Relaxed crystal structures

CaAu3Ga3 (P21/m), relaxed in r2SCAN:
{"group": "P2_1/m", "cell": {"a": 6.973, "b": 4.528, "c": 8.912, "beta": 106.69}, "sites": [["Ca", "2e", 0.1547, 0.25, 0.2924], ["Au", "2e", 0.0849, 0.25, 0.6222], ["Au", "2e", 0.6754, 0.25, 0.438], ["Au", "2e", 0.739, 0.25, 0.9477], ["Ga", "2e", 0.108, 0.25, 0.9156], ["Ga", "2e", 0.4869, 0.25, 0.6618], ["Ga", "2e", 0.5006, 0.25, 0.1239]]}
